Relaxed structures: amorphous B47Al33Si20 oxynitride with 45% N

A learned potential made each cell by melting and quenching, and DFT then relaxed it at 0 K.

A cell of the glass, with its volume free (Al15B21N26O33Si9), relaxed in r2SCAN+rVV10:
104
Lattice="10.6815 0 0 0 10.6815 0 0 0 10.6815" pbc="T T T"
N 4.12 2.483 0.048
N 3.113 8.707 0.028
N 6.328 3.838 0.245
N 2.643 4.783 0.159
N 5.617 8.785 0.27
B 5.369 10.188 0.448
Si 1.46 5.661 0.964
B 0.519 1.559 1.119
O 10.68 8.503 1.055
N 1.946 2 1.179
Al 6.615 7.573 1.165
B 3.178 9.62 1.206
N 4.186 10.674 1.156
Al 9.179 9.397 1.309
Al 9.714 3.74 1.381
Si 3.611 1.6 1.552
O 0.402 4.667 1.615
N 10.06 2.011 1.907
Al 6.85 3.314 1.941
O 7.885 8.466 2.068
O 7.603 1.773 2.183
O 2.265 9.621 2.189
B 8.882 1.309 2.261
N 1.926 6.643 2.275
O 8.355 4.288 2.422
O 5.8 6.663 2.382
Al 1.193 8.293 2.452
O 9.006 10.59 2.643
O 4.24 2.095 2.944
O 5.921 4.133 3.249
Al 7.736 9.585 3.524
Si 6.209 5.74 3.594
O 3.346 4.669 3.728
B 8.599 4.857 3.675
Si 2.31 5.858 3.706
O 6.234 10.295 3.863
O 7.772 5.872 4.038
Al 4.424 3.394 4.087
N 0.408 8.487 4.13
O 9.563 4.382 4.459
O 3.04 7.211 4.532
B 9.858 8.648 4.595
O 1.107 5.519 4.712
B 5.948 0.526 4.833
O 5.448 6.071 4.967
N 8.598 8.869 4.999
O 6.868 1.559 5.073
Al 1.783 8.342 5.354
O 2.779 9.735 5.422
O 5.319 3.258 5.646
Si 10.555 4.968 5.605
Si 4.327 7.012 5.575
B 4.091 9.765 5.646
N 4.828 0.343 5.726
B 6.641 2.732 5.76
N 4.867 8.536 6.026
O 9.918 6.274 6.405
N 7.551 3.399 6.579
O 2.997 3.188 6.651
O 0.252 3.868 6.675
O 3.663 6.219 6.805
N 1.433 7.328 6.845
Al 8.372 8.748 6.842
B 5.188 0.434 7.133
B 10.669 7.248 7.056
B 5.746 8.761 7.143
B 2.352 6.356 7.269
Al 4.56 3.192 7.356
B 7.481 4.311 7.498
O 6.853 7.872 7.494
O 8.242 10.473 7.49
Al 1.683 3.687 7.622
N 9.97 8.36 7.641
N 5.687 9.955 7.845
B 9.314 0.472 8.041
N 5.325 1.59 7.986
N 0.016 0.125 8.077
O 2.103 5.394 8.239
B 0.11 9.33 8.336
N 7.373 5.199 8.51
Al 6.863 0.464 8.713
N 4.694 4.115 8.941
Al 6.37 6.733 8.902
O 8.742 1.301 9.082
N 1.586 2.656 9.141
N 2.652 0.091 9.246
Si 1.175 0.994 9.186
Al 3.584 5.491 9.392
N 4.622 7.019 9.448
N 0.964 8.914 9.438
Al 4.293 1.024 9.506
B 2.296 9.454 9.721
B 9.431 0.616 10.191
B 5.122 3.531 10.188
Si 7.556 4.815 10.177
O 5.964 0.464 10.29
B 4.427 8.129 10.331
O 0.779 6.662 10.492
B 0.595 7.975 10.483
N 0.117 0.868 10.588
Si 2.434 3.122 10.573
O 8.966 4.184 10.559
O 7.276 6.482 10.572
O 8.678 10.241 10.574

A cell of the glass, with its volume free (Al14B20N26O30Si9), relaxed in r2SCAN+rVV10:
99
Lattice="10.273 0 0 0 10.273 0 0 0 10.273" pbc="T T T"
Al 2.697 7.367 0.097
N 6.701 9.194 0.143
O 3.907 10.215 0.124
Al 7.82 7.807 0.187
Si 5.5 6.185 0.45
O 4.493 7.511 0.425
N 3.302 2.772 0.524
B 3.597 4.152 0.472
N 9.793 0.207 0.617
B 9.955 9.092 0.801
N 2.242 4.686 1.028
Al 5.101 9.204 0.967
B 2.078 3.164 1.184
O 7.009 3.271 1.166
N 8.365 6.884 1.744
Al 10.074 1.448 1.939
O 1.011 2.706 1.862
B 1.636 5.756 1.885
N 2.335 6.978 1.935
B 9.724 6.799 2.037
O 0.085 8.245 2.003
N 6.079 5.866 2.068
B 7.327 2.465 2.278
N 0.254 5.639 2.322
B 7.525 5.92 2.31
O 5.285 9.517 2.64
O 6.311 1.725 2.815
N 8.702 2.399 2.808
Si 1.6 8.111 2.927
O 2.366 9.486 3.011
Al 9.715 4.04 3.054
O 8.088 4.97 3.247
B 5.448 5.386 3.252
O 4.432 4.482 3.383
Si 6.269 0.191 3.483
O 0.223 0.664 3.522
O 7.832 10.015 3.494
Al 1.88 0.487 4.108
O 2.689 2.037 4.119
Al 8.858 0.976 4.162
O 6.034 5.825 4.482
O 1.312 7.68 4.583
O 0.096 3.887 4.691
B 3.918 4.521 4.676
Al 7.714 5.335 4.943
O 5.796 0.271 5.027
N 3.506 5.768 5.185
B 2.856 2.518 5.334
N 8.728 6.707 5.467
N 3.909 3.431 5.683
O 4.387 8.208 5.676
Al 2.683 8.445 5.735
Al 0.173 6.822 5.828
N 2.231 10.15 5.797
O 8.774 1.121 5.863
Al 5.133 6.583 5.869
B 8.012 7.778 6.063
O 7.389 4.231 6.246
B 2.551 5.903 6.159
O 6.623 7.704 6.227
Al 5.67 9.311 6.202
O 1.772 2.404 6.346
Si 0.513 3.715 6.257
O 8.636 8.917 6.495
N 1.285 5.328 6.577
B 4.391 3.829 6.956
O 2.617 7.068 7.017
Si 9.018 0.145 7.108
Si 1.792 0.738 7.179
N 5.251 5.045 7.248
B 6.612 4.385 7.281
N 9.707 3.287 7.351
O 0.374 7.379 7.572
N 0.325 0.107 7.73
O 5.736 9.759 7.835
B 1.449 6.422 7.856
O 4.334 3.239 8.218
N 2.843 0.796 8.499
N 8.276 0.195 8.654
Al 0.458 8.806 8.676
N 6.712 4.055 8.786
B 5.149 4.377 8.791
Si 9.648 3.549 8.936
Si 6.624 10.237 9.094
N 1.844 6.084 9.234
B 7.547 5.229 9.335
O 8.877 4.982 9.388
Al 4.131 1.647 9.534
B 2.844 9.987 9.466
N 5.996 1.504 9.568
O 0.858 3.798 9.582
N 2.012 8.852 9.61
B 9.064 0.845 9.722
N 6.881 6.389 9.744
N 8.842 2.305 9.85
Si 7.123 2.665 9.914
B 1.555 4.904 9.91
O 9.562 8.248 10.016
N 4.602 4.897 10.055

A cell of the glass, with its volume free (Al14B21N25O31Si8), relaxed in r2SCAN+rVV10:
99
Lattice="10.2586 0 0 0 10.2586 0 0 0 10.2586" pbc="T T T"
O 3.801 9.343 0.086
B 6.716 3.481 0.231
Al 8.876 1.59 0.406
O 3.023 3.989 0.384
N 6.659 6.833 0.484
Al 2.456 7.923 0.617
Al 2.881 0.508 0.822
Al 3.355 5.494 1.213
O 9.434 3.093 1.338
N 7.213 4.287 1.314
O 8.707 0.344 1.531
B 8.602 4.198 1.562
O 4.194 1.328 1.657
Si 6.394 5.842 1.741
O 2.089 9.394 1.749
O 1.992 6.52 1.811
O 1.216 1.205 2.099
O 9.257 5.311 2.145
B 5.218 0.751 2.297
N 4.778 5.62 2.325
O 5.417 9.573 2.365
B 1.05 10.09 2.359
B 8.916 9.787 2.541
Al 0.216 2.569 2.762
Al 0.686 5.796 2.826
B 6.654 9.947 2.862
N 6.474 1.148 2.959
O 7.275 6.284 3.127
B 8.613 6.27 3.108
N 10.223 9.481 3.055
O 7.776 9.216 3.151
N 1.172 4.043 3.297
O 9.119 2.103 3.712
N 9.692 6.857 3.807
Al 4.19 6.119 3.936
Si 7.556 1.896 4.047
O 4.524 3.039 4.29
B 2.01 4.211 4.379
Si 10.2 8.411 4.419
O 2.576 5.531 4.544
B 5.634 3.773 4.619
N 6.969 3.411 4.666
N 3.986 7.734 4.738
B 2.766 8.567 4.725
O 2.84 9.97 4.726
N 1.491 7.973 4.94
O 5.251 5.111 5.16
B 3.638 2.591 5.27
B 3.938 0.186 5.401
B 5.13 8.35 5.366
N 7.57 0.936 5.467
N 2.435 3.338 5.49
N 5.106 9.725 5.627
N 9.431 9.318 5.717
B 8.161 10.008 5.892
Al 1.968 6.552 5.969
N 6.206 7.534 5.974
N 3.969 1.484 6.114
Al 7.703 3.356 6.347
Si 5.875 5.95 6.445
Al 6.025 0.725 6.581
N 9.452 3.051 6.793
B 2.338 3.909 6.8
B 9.997 1.849 6.944
O 1.385 5.001 6.864
O 7.274 5.153 6.899
B 6.977 8.148 7.045
O 7.316 9.517 7.019
B 10.117 9.578 7.006
O 6.528 2.438 7.306
O 2.654 7.281 7.349
N 0.392 0.71 7.355
O 4.786 5.819 7.679
B 8.019 6.075 7.815
Al 3.492 1.605 7.919
Al 10.244 4.381 7.855
N 3.056 3.483 7.984
O 10.092 8.645 7.956
N 7.416 7.319 8.116
O 9.202 5.676 8.199
O 4.789 8.435 8.237
Si 3.856 7.122 8.361
N 5.103 0.854 8.572
B 0.831 0.896 8.868
Si 6.13 2.237 8.904
Al 4.114 4.641 9.156
N 2.209 1.222 9.318
O 0.439 3.627 9.29
B 10.192 8.352 9.325
Si 5.117 9.562 9.371
Al 2.004 3.114 9.571
N 5.571 3.696 9.6
O 10.079 0.837 9.694
Si 7.46 7.878 9.823
O 1.162 8.212 9.812
O 6.652 9.345 9.813
N 3.528 6.451 9.856
N 7.386 2.261 9.991
O 9.059 8.179 10.075

A cell of the glass, with its volume free (Al14B19N25O30Si9), relaxed in r2SCAN+rVV10:
97
Lattice="10.3857 0 0 0 10.3857 0 0 0 10.3857" pbc="T T T"
O 7.461 8.916 0.029
N 2.338 9.488 0.025
B 3.377 8.484 0.07
O 10.29 0.208 0.22
O 10.383 5.318 0.467
Si 6.915 5.783 0.685
Si 6.567 10.081 0.697
N 7.714 0.943 0.783
Si 3.437 6.078 1.129
N 4.096 7.764 1.14
Si 1.25 10.244 1.065
Al 9.439 4.013 1.467
N 1.872 6.495 1.546
B 0.748 5.677 1.641
N 6.326 6.991 1.847
B 5.369 8.102 1.755
N 7.783 4.791 1.919
N 1.41 1.371 2
B 7.792 1.672 1.99
N 5.698 9.572 2.081
N 9.015 2.408 2.34
O 4.107 5.086 2.257
O 1.254 9.132 2.376
B 2.518 1.675 2.683
N 6.612 1.959 2.804
N 0.189 5.03 2.789
Al 2.092 7.643 2.891
Al 5.296 0.7 3.115
Si 10.228 1.511 3.161
Si 7.21 3.525 3.158
Al 7.089 6.074 3.18
N 3.602 1.819 3.439
B 4.562 4.875 3.549
N 9.912 10.35 3.541
O 5.969 4.602 3.612
B 0.717 9.692 3.67
O 3.601 7.752 3.796
B 0.617 5.526 4.057
O 1.446 6.63 4.258
O 0.383 2.44 4.383
O 8.072 3.676 4.52
O 7.826 6.54 4.609
N 1.696 9.452 4.722
O 4.604 0.114 4.81
N 3.899 5.036 4.758
Al 3.549 9.091 4.89
Si 3.617 1.46 5.153
Al 9.649 3.478 5.155
Al 3.153 6.612 5.229
O 0.22 4.983 5.318
O 4.584 2.534 5.881
B 7.762 6.403 5.941
N 2.321 1.127 6.239
O 4.062 8.067 6.195
O 7.322 9.855 6.218
Si 1.239 10.102 6.228
Al 3.666 4.308 6.403
O 10.066 0.123 6.502
B 7.63 3.898 6.629
O 7.394 5.24 6.597
O 8.019 7.514 6.692
O 8.976 3.448 6.836
O 2.05 3.499 6.763
O 2.623 5.886 6.781
O 6.734 2.908 6.859
Al 1.102 5.082 6.929
B 7.345 8.674 6.881
B 1.646 2.177 6.997
B 5.381 2.654 7.154
O 1.6 9.105 7.412
B 9.886 0.932 7.6
Al 7.038 0.312 7.757
O 4.611 3.676 7.811
Al 4.84 7.995 7.773
N 0.524 1.942 7.851
O 5.482 1.365 8.004
N 5.141 6.26 8.222
N 6.546 8.806 8.163
N 0.157 4.999 8.433
N 8.683 0.873 8.465
Al 9.871 3.334 8.48
B 6.253 5.813 9.015
Al 1.707 8.415 8.955
B 3.974 6.376 9.085
N 3.487 7.808 9.113
B 5.023 1.289 9.387
O 0.571 7.209 9.433
B 7.137 8.102 9.369
B 0.267 5.903 9.497
Al 4.616 3.943 9.599
N 7.285 6.707 9.571
N 6.229 4.677 9.948
O 5.438 0.127 9.957
O 4.379 2.258 10.019
N 3.512 5.354 9.983
Si 9.052 1.177 10.121
O 9.413 2.846 10.16

A cell of the glass, with its volume free (Al14B21N25O31Si8), relaxed in r2SCAN+rVV10:
99
Lattice="10.4601 0 0 0 10.4601 0 0 0 10.4601" pbc="T T T"
N 6.363 0.382 0.103
N 2.436 8.377 0.106
Si 6.51 9.067 0.157
Al 7.692 6.249 0.325
O 2.745 5.55 0.487
N 6.94 2.817 0.566
B 7.28 1.438 0.68
B 1.632 4.688 0.712
B 10.441 9.643 0.675
N 6.188 5.174 0.752
N 1.003 0.157 0.945
O 8.397 0.917 1.241
O 9.135 6.256 1.306
B 6.953 3.963 1.434
Al 4.452 5.394 1.507
Al 2.465 7.135 1.523
O 6.102 8.6 1.664
N 9.694 8.986 1.812
N 1.485 4.135 2.011
B 1.013 0.69 2.273
O 3.94 6.846 2.317
Si 9.76 7.357 2.305
N 4.009 3.837 2.377
Si 8.933 10.437 2.453
O 7.627 4.194 2.556
O 0.891 6.811 2.571
B 2.681 3.965 2.806
O 2.22 0.998 2.869
N 10.282 0.799 3.092
O 5.457 2.107 3.24
Si 6.209 9.226 3.162
O 7.633 10.005 3.298
O 4.992 10.261 3.354
B 4.827 3.359 3.462
Al 0.811 4.934 3.508
O 8.885 6.976 3.705
B 4.744 1.078 3.753
Al 8.307 5.042 3.876
B 2.352 0.855 4.246
O 2.32 4.216 4.224
O 6.131 8.174 4.374
B 10.423 0.628 4.522
N 9.928 4.562 4.591
N 3.641 1.293 4.715
N 4.951 4.002 4.725
N 1.283 0.381 5.084
O 9.291 0.509 5.23
O 7.223 4.622 5.151
B 6.238 3.72 5.285
Al 8.998 7.545 5.42
Al 3.437 4.172 5.671
B 6.446 8.527 5.707
O 6.428 2.483 5.921
O 0.275 7.822 5.934
B 3.838 1.314 6.135
N 7.797 8.707 6.104
Si 9.528 4.451 6.247
Al 1.202 9.41 6.223
O 2.845 8.799 6.377
N 8.839 6.06 6.527
B 4.058 9.347 6.523
B 7.556 2.225 6.631
N 5.314 8.614 6.631
Al 8.595 10.243 6.632
O 4.191 0.237 6.846
O 3.599 2.476 6.883
N 8.685 3.107 6.851
N 2.888 5.233 6.999
Al 0.179 6.655 7.36
O 10.223 9.816 7.379
N 7.854 1.138 7.58
N 0.163 4.721 7.595
B 2.999 6.418 7.717
B 8.853 2.146 7.976
Si 8.094 6.235 8.025
O 6.597 6.754 8.051
Si 5.401 7.818 8.104
O 4.096 6.939 8.324
Al 1.782 4.599 8.395
N 1.732 6.948 8.393
Si 3.872 2.504 8.609
O 9.333 7.321 8.578
B 0.296 9.885 8.648
O 5.262 3.31 8.7
O 1.581 10.302 8.656
O 9.527 2.388 9.118
O 2.573 3.246 9.117
Al 9.753 4.118 9.198
N 8.094 5.037 9.268
B 2.094 7.687 9.483
O 5.402 8.718 9.473
N 3.923 1.029 9.644
B 9.032 8.309 9.562
Al 6.484 3.998 9.7
N 10.031 9.327 9.775
B 5.152 0.741 10.066
O 0.738 4.662 10.109
N 7.814 8.081 10.227
Al 2.387 10.325 10.208

A cell of the glass, with its volume free (Al14B19N25O30Si9), relaxed in r2SCAN+rVV10:
97
Lattice="10.3285 0 0 0 10.3285 0 0 0 10.3285" pbc="T T T"
O 5.692 8.481 0.09
B 4.251 8.036 0.295
O 9.879 4.886 0.416
O 1.833 3.907 0.503
B 10.057 9.713 0.485
N 5.726 0.737 0.605
B 6.355 1.89 0.612
B 5.344 9.692 0.629
O 6.787 3.077 0.706
Al 3.75 0.98 0.941
Al 3.513 3.789 0.94
O 6.41 5.997 1.028
O 9.078 0.287 1.087
N 3.962 9.482 1.116
N 0.108 2.389 1.305
O 3.961 7.043 1.271
Si 7.748 7.026 1.263
O 0.809 9.561 1.331
Si 0.457 4.043 1.444
B 9.44 1.531 1.672
O 7.682 8.514 1.837
O 3.688 2.318 2.129
O 0.233 7.383 2.337
N 4.162 4.605 2.387
Al 5.184 6.06 2.369
N 8.529 6.116 2.504
Al 3.649 8.333 2.506
B 9.969 6.205 2.553
O 8.563 1.662 2.739
N 0.441 4.983 2.847
Si 0.666 8.879 2.834
Al 8.181 9.927 2.772
B 4.117 3.4 3.12
O 4.995 7.585 3.429
N 2.216 8.715 3.487
O 6.465 5.4 3.636
B 7.859 5.488 3.592
O 6.711 0.016 3.666
N 9.802 9.671 3.825
B 8.838 2.21 4.001
N 10.124 2.767 4.429
Si 0.036 4.493 4.435
N 4.411 3.377 4.517
N 8.688 4.986 4.658
B 2.546 9.041 4.835
O 7.839 2.008 4.869
B 6.454 10.082 4.935
Al 5.487 4.778 5.066
Si 5.131 7.851 5.099
N 6.689 8.68 5.425
N 3.906 9.006 5.37
Si 10.294 9.987 5.482
O 0.956 5.183 5.588
O 1.53 9.509 5.64
B 3.888 2.808 5.734
O 5.011 6.357 5.696
B 8.229 4.248 5.783
O 5.872 0.67 5.892
O 3.255 1.621 5.85
B 9.892 2.483 5.86
N 6.823 4.143 6.189
Al 6.846 2.191 6.298
Al 4.104 0.222 6.382
N 10.192 1.19 6.373
Si 7.985 8.2 6.383
N 9.191 3.518 6.614
N 9.449 8.94 6.618
O 4.263 3.523 6.894
O 7.787 6.801 7.042
Al 1.098 5.785 7.222
Al 6.97 5.384 7.554
B 0.326 1.246 7.777
O 5.35 8.221 7.776
O 7.455 1.956 7.927
O 1.527 7.62 7.899
Al 0.375 8.967 8.119
N 1.278 0.24 8.167
Si 8.694 2.988 8.197
N 2.626 5.583 8.212
O 10.059 5.805 8.246
N 3.776 10.168 8.173
Al 4.086 4.55 8.278
B 4.232 8.899 8.345
B 2.594 6.944 8.533
B 5.034 7.089 8.515
N 5.534 5.785 8.582
N 10.181 2.28 8.713
B 2.565 0.497 8.77
N 7.904 4.444 8.958
N 3.737 7.711 9.192
Si 9.14 5.552 9.493
O 9.863 9.134 9.652
N 2.684 1.422 9.881
O 4.583 3.863 9.882
Al 1.099 2.279 10.057
Al 6.273 4.615 10.105
O 8.44 6.878 10.127
